Relaxed surfaces of Ag2Al2CGa (P-3m1)

Miller indices refer to the conventional cell with roughly a = 3.0 Å, c = 22.0 Å. A slab's termination, or an adsorbate's site, needn't be the most stable one. Unless it was free, the lattice is the bulk crystal's, which may come from another functional.

A (0001) slab (4 Ag, 4 Al, 2 C and 2 Ga atoms), relaxed in RPBE with the first 6 atoms held:
12
Lattice="3.1007 0 0 -1.5504 2.6853 0 0 0 34.4243" pbc="T T F"
Ag 1.55 0.895 5.982
Ag 0 1.79 8.308
Ag 0 0 10.707
Al 0 1.79 12.909
C 1.55 0.895 14.001
Al 0 0 15.017
Ga 0 1.79 17.266
Ga 1.55 0.895 19.417
Al 0 0 21.65
C 0 1.79 22.696
Al 1.55 0.895 23.755
Ag 0 0 25.909

A (0001) slab with O added as an adsorbate (16 Ag, 16 Al, 8 C, 8 Ga and 1 O atoms), relaxed in RPBE with the first 24 atoms held:
49
Lattice="6.2015 0 0 -3.1007 5.3706 0 0 0 34.4243" pbc="T T F"
Ag 0 0 6.004
Ag 3.101 0 6.004
Ag -1.55 2.685 6.004
Ag 1.55 2.685 6.004
Al 1.55 0.895 8.155
Al 4.651 0.895 8.155
Al 0 3.58 8.155
Al 3.101 3.58 8.155
C 0 1.79 9.215
C 3.101 1.79 9.215
C -1.55 4.476 9.215
C 1.55 4.476 9.215
Al 0 0 10.259
Al 3.101 0 10.259
Al -1.55 2.685 10.259
Al 1.55 2.685 10.259
Ga 1.55 0.895 12.512
Ga 4.651 0.895 12.512
Ga 0 3.58 12.512
Ga 3.101 3.58 12.512
Ga 0 1.79 14.655
Ga 3.101 1.79 14.655
Ga -1.55 4.476 14.655
Ga 1.55 4.476 14.655
Al 0 0 16.885
Al -1.546 2.688 16.892
Al 1.546 2.688 16.892
Al 0 5.366 16.892
C 1.551 0.895 17.905
C 4.65 0.895 17.905
C 0 3.58 17.928
C 3.101 3.58 17.905
Al 0 1.78 19.003
Al 3.101 1.79 18.985
Al -1.56 4.481 19.003
Al 1.56 4.481 19.003
Ag 0 0 21.206
Ag 3.101 0.02 21.203
Ag 1.567 2.675 21.203
Ag 4.634 2.675 21.203
Ag 0 1.77 23.592
Ag -1.568 4.486 23.592
Ag 1.568 4.486 23.592
Ag 3.101 1.79 23.674
Ag 0 3.58 25.832
Ag 1.657 0.957 26.03
Ag 4.544 0.957 26.03
Ag 3.101 3.457 26.03
O 0 0 26.995

A (0001) slab with O added as an adsorbate (16 Ag, 16 Al, 8 C, 8 Ga and 1 O atoms), relaxed in RPBE with the first 24 atoms held:
49
Lattice="6.2015 0 0 -3.1007 5.3706 0 0 0 34.4243" pbc="T T F"
Ag 0 0 6.004
Ag 3.101 0 6.004
Ag -1.55 2.685 6.004
Ag 1.55 2.685 6.004
Al 1.55 0.895 8.155
Al 4.651 0.895 8.155
Al 0 3.58 8.155
Al 3.101 3.58 8.155
C 0 1.79 9.215
C 3.101 1.79 9.215
C -1.55 4.476 9.215
C 1.55 4.476 9.215
Al 0 0 10.259
Al 3.101 0 10.259
Al -1.55 2.685 10.259
Al 1.55 2.685 10.259
Ga 1.55 0.895 12.512
Ga 4.651 0.895 12.512
Ga 0 3.58 12.512
Ga 3.101 3.58 12.512
Ga 0 1.79 14.655
Ga 3.101 1.79 14.655
Ga -1.55 4.476 14.655
Ga 1.55 4.476 14.655
Al 0 0 16.893
Al 3.101 0 16.893
Al -1.55 2.685 16.893
Al 1.55 2.685 16.891
C 1.55 0.896 17.908
C 4.651 0.895 17.914
C 0.001 3.58 17.908
C 3.1 3.58 17.908
Al 0 1.79 18.998
Al 3.101 1.79 18.998
Al -1.55 4.476 18.998
Al 1.55 4.476 18.998
Ag -1.55 2.693 21.208
Ag 1.55 2.685 21.194
Ag -3.094 5.367 21.208
Ag -0.006 5.367 21.208
Ag 0.021 1.802 23.61
Ag 3.08 1.802 23.61
Ag -1.55 4.476 23.616
Ag 1.55 4.452 23.61
Ag 4.651 0.895 25.855
Ag 1.55 1.043 26.05
Ag 0.128 3.506 26.05
Ag 2.972 3.506 26.05
O -1.55 4.476 26.962
